Relaxed surfaces of Ba2O7TaRbHf (P4/mmm)

Miller indices refer to the conventional cell with roughly a = 4.1 Å, c = 22.3 Å. A slab's termination, or an adsorbate's site, needn't be the most stable one. Unless it was free, the lattice is the bulk crystal's, which may come from another functional.

A (001) slab (4 Ba, 2 Hf, 14 O, 2 Rb and 2 Ta atoms), relaxed in r2SCAN with the first 12 atoms held:
24
Lattice="4.1013 0 0 0 4.1013 0 0 0 35.5086" pbc="T T F"
O 0 0 12.176
Ba 2.051 2.051 12.176
O 2.051 0 14.15
O 0 2.051 14.15
Ta 0 0 14.304
O 0 0 16.147
Rb 2.051 2.051 16.403
O 2.051 2.051 19.143
Ba 0 0 19.207
O 2.051 0 21.224
O 0 2.051 21.224
Hf 2.051 2.051 21.213
Rb 2.051 2.051 7.874
O 0 0 8.21
Ta 0 0 10.043
O 2.051 0 10.192
O 0 2.051 10.192
Ba 0 0 23.346
O 2.051 2.051 23.351
O 2.051 0 25.475
O 0 2.051 25.475
Hf 2.051 2.051 25.497
Ba 0 0 27.465
O 2.051 2.051 27.556

A (110) slab (16 Ba, 8 Hf, 56 O, 8 Rb and 8 Ta atoms), relaxed in r2SCAN:
96
Lattice="5.8001 0 0 0 22.349 0 0 0 27.5001" pbc="T T F"
Rb 5.797 4.449 8.201
O 1.498 2.1 8.276
O 4.272 2.139 8.289
O 1.796 9.047 8.258
O 1.795 13.455 8.336
O 2.973 21.254 8.361
Ba 5.76 0.311 8.991
Ba 2.947 11.225 9.067
O 5.664 11.236 9.11
Rb 0.005 17.954 9.136
O 2.898 18.311 9.236
Ta 2.872 2.552 9.388
O 2.84 4.381 9.448
Ba 2.953 7.065 9.38
O 5.597 7.169 9.378
Hf 0.199 9.14 9.366
Hf 0.191 13.306 9.44
O 5.614 15.301 9.52
Ba 2.951 15.368 9.456
Ta 2.905 20.088 9.723
O 4.154 9.233 10.594
O 4.129 13.204 10.611
O 1.383 20.505 10.76
O 4.403 20.477 10.798
O 1.487 1.924 10.967
O 4.301 1.932 10.971
O 1.226 9.149 11.031
O 1.206 13.237 11.1
O 2.873 7.023 12.144
O 0.017 18.399 12.136
Ta 5.794 2.14 12.175
Ba 0.005 7.013 12.151
Hf 2.948 9.086 12.242
O 2.871 15.367 12.182
O 0 3.977 12.318
Rb 2.9 4.299 12.341
Ba 5.757 11.173 12.322
Hf 2.947 13.298 12.295
Ba 0.023 15.321 12.336
O 0 0.014 12.392
Ba 2.899 0.055 12.388
O 2.867 11.192 12.421
Rb 2.915 18.059 12.421
Ta 0.005 20.239 12.386
O 4.515 8.967 13.561
O 4.513 13.359 13.602
O 1.457 20.336 13.665
O 4.365 20.33 13.673
O 1.465 2.019 13.827
O 4.357 2.013 13.835
O 1.613 8.99 13.898
O 1.615 13.382 13.939
Ta 2.905 2.11 15.114
Rb 0.015 4.29 15.08
O 5.767 11.157 15.079
O 2.9 22.335 15.108
Ba 5.799 22.294 15.112
Ba 2.923 7.028 15.164
Hf 0.047 9.051 15.206
Ba 2.857 11.176 15.178
Rb 0 18.05 15.159
O 2.9 18.372 15.182
O 5.771 6.982 15.318
Hf 0.048 13.263 15.258
Ba 2.905 15.336 15.349
Ta 2.894 20.209 15.325
O 2.917 3.95 15.364
O 5.773 15.326 15.357
O 4.106 9.112 16.4
O 4.126 13.2 16.469
O 1.401 20.417 16.529
O 4.387 20.425 16.533
O 4.283 1.844 16.74
O 1.503 1.872 16.702
O 1.229 9.146 16.889
O 1.254 13.116 16.906
Ta 0.005 2.261 17.777
Ba 0.051 6.981 18.044
O 2.714 7.048 17.98
Hf 3.091 9.043 18.06
Hf 3.099 13.209 18.135
O 2.697 15.18 18.122
Ba 0.053 15.284 18.12
O 5.74 17.968 18.052
Ta 5.772 19.797 18.113
O 5.798 4.038 18.264
Rb 2.905 4.395 18.364
Ba 0.047 11.124 18.433
O 2.764 11.113 18.39
Ba 2.86 22.038 18.509
O 0.073 1.095 19.139
O 4.695 8.894 19.164
O 4.696 13.302 19.242
O 1.372 20.21 19.211
O 4.398 20.249 19.225
Rb 2.896 17.9 19.299

A (101) slab (24 Ba, 12 Hf, 84 O, 12 Rb and 12 Ta atoms), relaxed in r2SCAN:
144
Lattice="8.2025 0 0 0 22.7222 0 0 0 28.0017" pbc="T T F"
Ba 0 11.266 8.092
Ba 2.061 22.428 8.087
O 0.2 1.563 8.316
O 3.912 1.557 8.308
O 6.321 13.444 8.363
O 1.885 13.451 8.365
Rb 6.17 3.789 8.452
Rb 2.05 3.861 8.535
Ba 4.108 14.905 8.729
O 0.002 8.732 9.008
Ba 0.001 15.155 8.981
O 4.145 18.149 9.149
O 0.045 18.182 9.117
O 2.005 6.51 9.481
O 6.2 6.498 9.456
O 4.104 8.582 9.547
Hf 2.029 8.492 9.611
Hf 6.178 8.482 9.604
O 2.103 20.062 9.574
O 1.929 10.681 9.783
O 6.277 10.675 9.79
Ta 4.061 19.84 9.843
Ta 8.097 19.857 9.844
O 6.163 19.999 9.769
O 0.09 21.857 9.797
O 4.084 21.881 9.832
Ta 4.144 1.367 10.115
Ta 8.174 1.376 10.125
O 2.057 1.109 10.34
O 6.164 1.197 10.271
Hf 2.066 12.737 10.26
Hf 6.139 12.734 10.261
O 0.001 12.755 10.409
O 4.103 12.819 10.385
O 0 3.178 10.569
O 4.12 3.176 10.553
O 2.047 14.783 10.837
O 6.157 14.781 10.829
Ba 4.109 6.126 11.117
Ba 8.2 6.075 11.191
Rb 2.046 17.446 11.277
Rb 6.103 17.426 11.311
O 6.329 8.332 11.536
O 1.878 8.353 11.544
O 0.029 19.617 11.684
O 4.054 19.606 11.69
Ba 4.105 10.292 11.913
Ba 8.202 10.331 12.014
Ba 2.036 21.64 11.994
Ba 6.12 21.664 11.969
O 4.107 0.792 12.319
O 8.186 0.772 12.304
O 2.03 12.301 12.37
O 6.176 12.308 12.371
Rb 2.06 3.056 12.593
Rb 6.135 3.073 12.617
Ba 4.099 14.318 12.738
Ba -0.001 14.297 12.776
O 2.073 5.79 13.175
O 6.132 5.79 13.185
O 8.194 17.316 13.346
O 4.103 7.861 13.44
O 4.097 17.317 13.374
O 0.001 7.789 13.632
Hf 2.041 7.793 13.609
Hf 6.164 7.796 13.611
O 2.048 19.288 13.694
O 6.148 19.296 13.677
Ta 4.071 19.114 13.794
Ta 8.178 19.109 13.783
O 2.051 9.88 14.008
O 6.153 9.882 13.993
O 0 21.241 14.004
O 4.101 21.243 13.998
Ta 8.172 0.647 14.208
Ta 4.077 0.652 14.219
O 2.047 0.465 14.325
O 6.149 0.473 14.308
Hf 2.062 11.965 14.391
O 4.102 11.973 14.37
Hf 6.142 11.968 14.393
O 8.198 2.444 14.628
O 0.001 11.9 14.562
O 4.093 2.445 14.655
O 2.03 13.971 14.817
O 6.174 13.971 14.827
Ba 4.101 5.465 15.225
Ba 8.2 5.444 15.264
Rb 2.034 16.688 15.385
Rb 6.161 16.705 15.408
O 2.074 7.453 15.63
O 6.131 7.46 15.632
O 0.006 18.969 15.683
O 4.085 18.989 15.697
Ba 4.1 9.43 15.988
Ba 2.019 20.82 16.033
Ba 6.138 20.843 16.007
Ba 0.003 9.469 16.089
O 4.131 0.144 16.317
O 8.155 0.155 16.312
O 2.228 11.429 16.465
O 5.98 11.408 16.458
Rb 2.002 2.335 16.69
Rb 6.147 2.315 16.725
Ba 4.099 13.686 16.811
Ba 0.007 13.635 16.885
O 2.056 4.98 17.173
O 6.148 4.978 17.165
O 0.019 16.585 17.449
O 4.101 16.583 17.433
O 0.001 6.942 17.617
O 4.103 7.006 17.592
Hf 2.037 7.028 17.741
Hf 6.168 7.024 17.741
O 2.063 18.564 17.731
O 6.158 18.653 17.662
Ta 0.043 18.394 17.886
Ta 4.073 18.385 17.877
O 2.175 9.086 18.212
O 6.03 9.08 18.218
O 4.191 20.627 18.205
O 8.185 20.602 18.17
O 2.062 22.485 18.233
Ta 3.996 22.626 18.158
Ta 8.162 22.644 18.158
Hf 2.077 11.279 18.397
Hf 6.131 11.27 18.391
O 6.204 22.421 18.428
O 0.003 11.179 18.455
O 2.099 13.263 18.545
O 6.107 13.252 18.52
O 0.044 1.613 18.852
O 4.147 1.579 18.885
Ba 4.103 4.607 19.02
O 4.104 11.029 18.993
Ba 0.006 4.856 19.273
Rb 6.152 15.9 19.467
Rb 2.068 15.972 19.549
O 2.22 6.318 19.638
O 5.986 6.31 19.636
O 4.301 18.198 19.686
O 8.013 18.204 19.693
Ba 4.102 8.495 19.909
Ba 6.162 20.056 19.915

A (211) slab (24 Ba, 12 Hf, 84 O, 12 Rb and 12 Ta atoms), relaxed in r2SCAN with the first 54 atoms held:
144
Lattice="9.1707 0 0 -3.6683 22.4242 0 0 0 26.868" pbc="T T F"
O 0 2.342 11.445
O 2.751 13.707 11.432
Ba 4.585 0.375 11.606
Ba -1.834 11.587 11.606
O 2.751 9.468 11.78
O 5.502 20.832 11.767
Ba 7.337 7.457 11.945
Rb 0.917 18.587 11.952
O 7.337 4.407 12.195
O 0.917 15.856 12.176
Ta 7.337 2.57 12.346
Hf 0.917 13.793 12.345
O 5.502 13.782 12.346
O 2.751 2.417 12.359
O 7.337 0.45 12.52
O 0.917 11.662 12.52
Hf 0.917 9.531 12.695
O 5.502 9.543 12.694
Ta 3.668 20.754 12.694
O -0.917 20.907 12.681
O 3.668 18.917 12.845
O 0.917 7.469 12.864
Rb 0.917 4.737 13.088
Ba 3.668 15.868 13.095
O 5.502 2.492 13.273
O -0.917 13.857 13.26
Ba 0.917 0.525 13.434
Ba 3.668 11.737 13.434
O -0.917 9.618 13.608
O 1.834 20.982 13.595
Ba 3.668 7.607 13.773
Rb -2.751 18.737 13.78
O 3.668 4.557 14.023
O 6.419 16.006 14.004
O 8.254 2.567 14.187
Ta 3.668 2.72 14.174
O 1.834 13.932 14.174
Hf 6.419 13.943 14.173
O 3.668 0.6 14.348
O 6.419 11.812 14.348
O 1.834 9.693 14.522
Hf 6.419 9.681 14.523
Ta 0 20.904 14.522
O 4.585 21.057 14.509
O 6.419 7.619 14.692
O 0 19.067 14.673
Rb 6.419 4.887 14.916
Ba 0 16.018 14.923
O 1.834 2.642 15.101
O 4.585 14.007 15.088
Ba 6.419 0.675 15.262
Ba 0 11.887 15.262
O 4.585 9.768 15.436
O -1.834 21.132 15.423
O 6.295 1.769 7.792
O -0.307 15.088 8.016
O 2.582 21.015 8.001
Ba 5.218 11.383 8.112
Rb -1.107 18.217 8.129
O 1.033 9.318 8.335
O -1.093 11.461 8.264
Ba 5.55 7.156 8.484
Rb -0.594 4.489 8.731
O 5.573 4.536 8.692
O 3.541 13.336 8.737
Hf -0.976 13.437 8.744
O 0.783 2.106 8.814
O -1.166 7.434 8.894
O 3.853 9.252 8.95
Ta 5.395 2.727 9.001
Hf -0.782 9.392 8.966
O 1.761 18.332 9.113
O -2.863 20.586 9.119
Ba 8.265 0.228 9.162
Ba 1.914 15.545 9.345
Ta 1.734 20.169 9.322
O 6.44 13.637 9.515
O 3.666 2.188 9.57
O 6.435 9.609 9.773
Ba 1.968 11.388 9.754
O -0.013 20.706 9.779
Ba 1.89 7.535 9.866
Rb 4.669 18.45 9.938
O 1.791 4.266 10.32
Ta 1.711 2.396 10.357
O 0.081 13.456 10.369
Hf 4.537 13.756 10.451
O 4.542 15.77 10.512
O 6.388 2.278 10.565
O 4.614 11.552 10.661
Ta -1.962 20.677 10.714
O 1.861 0.276 10.774
Hf 4.623 9.435 10.818
O -0.102 9.467 10.828
O 4.783 7.367 10.902
O -1.788 18.754 10.934
O 2.747 20.704 10.854
Rb 4.373 4.687 11.38
Ba -1.957 15.873 11.45
Ba 0.175 7.786 15.503
Rb 2.873 18.734 15.466
O 2.565 16.126 15.838
Ta 0.134 2.815 16.034
O -1.781 14.114 16.001
O 8.97 0.749 16.132
O 4.541 2.756 16.088
O -0.055 4.671 16.052
O 2.79 11.902 16.148
Hf 2.706 13.973 16.097
O 2.787 7.714 16.278
O 7.364 9.815 16.415
Ta 5.627 21.038 16.353
O 0.903 21.22 16.36
Hf 2.831 9.827 16.525
O 5.513 19.221 16.563
Ba 5.421 15.98 16.891
Rb 2.643 5.137 16.972
O 0.864 13.978 16.97
O 7.325 2.685 17.147
O 0.875 9.737 17.28
Ba 2.89 0.781 17.438
O 3.666 21.323 17.387
Ba 5.431 8.014 17.458
Ta 5.6 3.311 17.579
O 0.906 2.588 17.766
O 5.581 5.124 17.845
Ba 5.129 12.244 17.782
Hf -1.062 14.15 17.826
O 3.601 14.424 17.816
O -0.6 16.151 17.798
Ta 1.929 20.718 17.885
O -2.764 21.56 18.019
O 3.972 9.9 18.12
Hf -0.843 10.088 18.083
Rb -1.232 18.824 18.07
O 1.751 18.938 18.234
O -1.158 12.055 18.29
Ba 1.829 16.2 18.362
O 6.378 14.459 18.624
Ba 8.399 0.878 18.778
O 4.919 2.38 18.943
Rb -0.935 5.896 18.894
O 7.623 8.501 18.942
O 1.195 21.747 19.148

A (211) slab (24 Ba, 12 Hf, 84 O, 12 Rb and 12 Ta atoms), relaxed in r2SCAN with the first 52 atoms held:
144
Lattice="9.1707 0 0 -3.6683 22.4242 0 0 0 26.7065" pbc="T T F"
O 5.502 2.492 11.445
O -0.917 13.857 11.432
Ba 0.917 0.525 11.606
Ba 3.668 11.737 11.606
O -0.917 9.618 11.78
O 1.834 20.982 11.767
Ba 3.668 7.607 11.945
Rb -2.751 18.737 11.952
O 3.668 4.557 12.195
O 6.419 16.006 12.176
Ta 3.668 2.72 12.346
O 1.834 13.932 12.346
Hf 6.419 13.943 12.345
O 8.254 2.567 12.359
O 3.668 0.6 12.52
O 6.419 11.812 12.52
O 1.834 9.693 12.694
Hf 6.419 9.681 12.695
Ta 0 20.904 12.694
O 4.585 21.057 12.681
O 0 19.067 12.845
O 6.419 7.619 12.864
Rb 6.419 4.887 13.088
Ba 0 16.018 13.095
O 1.834 2.642 13.273
O 4.585 14.007 13.26
Ba 6.419 0.675 13.434
Ba 0 11.887 13.434
O 4.585 9.768 13.608
O -1.834 21.132 13.595
Ba 0 7.757 13.773
Rb 2.751 18.887 13.78
O 0 4.707 14.023
O 2.751 16.156 14.004
O 4.585 2.717 14.187
Ta 0 2.87 14.174
O -1.834 14.082 14.174
Hf 2.751 14.093 14.173
O 0 0.75 14.348
O 2.751 11.962 14.348
Hf 2.751 9.831 14.523
O 7.337 9.843 14.522
Ta 5.502 21.054 14.522
O 0.917 21.207 14.509
O 2.751 7.769 14.692
O 5.502 19.217 14.673
Rb 2.751 5.037 14.916
Ba 5.502 16.168 14.923
O 7.337 2.792 15.101
O 0.917 14.157 15.088
Ba 2.751 0.825 15.262
Ba 5.502 12.037 15.262
O 2.247 1.894 7.631
O -1.278 21.201 7.887
O 5.196 15.228 7.966
Ba 8.142 0.333 8.129
Ba 1.54 11.532 8.115
Rb 4.519 17.936 8.17
O 6.521 9.445 8.29
O 4.418 11.615 8.256
Ba 1.855 7.385 8.463
O 1.899 4.718 8.636
O -0.135 13.499 8.74
Hf 4.526 13.583 8.732
O 6.457 2.076 8.871
O 4.323 7.566 8.908
Ta 1.707 2.924 8.979
Rb 4.855 4.725 8.997
O 0.164 9.448 8.956
Hf 4.719 9.533 8.955
O -1.89 18.456 9.044
O 2.806 20.983 9.117
Ta -1.911 20.288 9.281
Ba -1.717 15.624 9.364
O -0.005 2.342 9.549
O 2.775 13.798 9.503
Ba 4.541 0.398 9.561
O 2.754 9.76 9.733
O 5.535 20.892 9.73
Ba -1.705 11.523 9.761
Ba 7.413 7.729 9.897
Rb 1.034 18.561 9.956
O 7.32 4.431 10.313
O 5.592 13.626 10.348
O 2.808 2.405 10.447
Hf 0.877 13.895 10.462
O 0.872 15.922 10.489
Ta 7.234 2.612 10.552
O 7.53 0.43 10.725
O 0.959 11.714 10.652
O 1.105 7.528 10.848
Hf 0.961 9.6 10.845
O 5.411 9.63 10.799
O -0.845 20.864 10.751
O 3.728 18.918 10.856
Ta 3.557 20.797 10.88
Rb 0.788 4.894 11.456
Ba 3.557 15.963 11.521
O 0.866 9.846 15.237
O 3.758 21.288 15.327
Ba 5.699 7.844 15.568
Rb -0.755 19.017 15.605
O 5.445 4.895 15.871
O -1.112 16.294 15.864
O 0.932 2.892 15.969
O 3.753 14.269 15.974
O 5.563 0.86 16.073
O -0.809 12.049 16.129
Hf -0.934 14.101 16.106
Ta 5.49 3.019 16.16
O -0.871 7.858 16.253
O -2.683 21.289 16.327
O 3.673 10.003 16.394
O 1.987 19.337 16.43
Hf -0.793 9.931 16.487
Ta 2.032 21.211 16.477
O 3.666 2.838 16.945
Ba 1.802 16.193 16.905
O 6.401 14.089 16.996
Rb 8.187 5.182 17.101
O 6.405 9.937 17.229
O 0.108 21.262 17.263
Ba 8.032 1.195 17.506
Ba 1.841 8.016 17.455
Ta 1.789 3.201 17.65
O 2.07 5.02 17.714
O 6.375 3.107 17.76
Hf 4.455 14.281 17.815
O -0.059 14.577 17.826
O 4.973 16.275 17.767
Ba 1.476 12.379 17.851
Ta -1.623 21.57 17.882
O 0.427 10.005 18.021
O 2.995 21.476 17.992
O 1.86 0.992 18.088
Hf 4.679 10.208 18.051
Rb 4.482 19.164 18.059
O 4.332 12.194 18.277
Ba -1.813 16.266 18.371
O 2.732 14.636 18.598
O 0.361 3.076 18.753
Rb 4.681 5.446 18.76
O 4.028 8.554 18.797
O -2.219 20.411 19.11
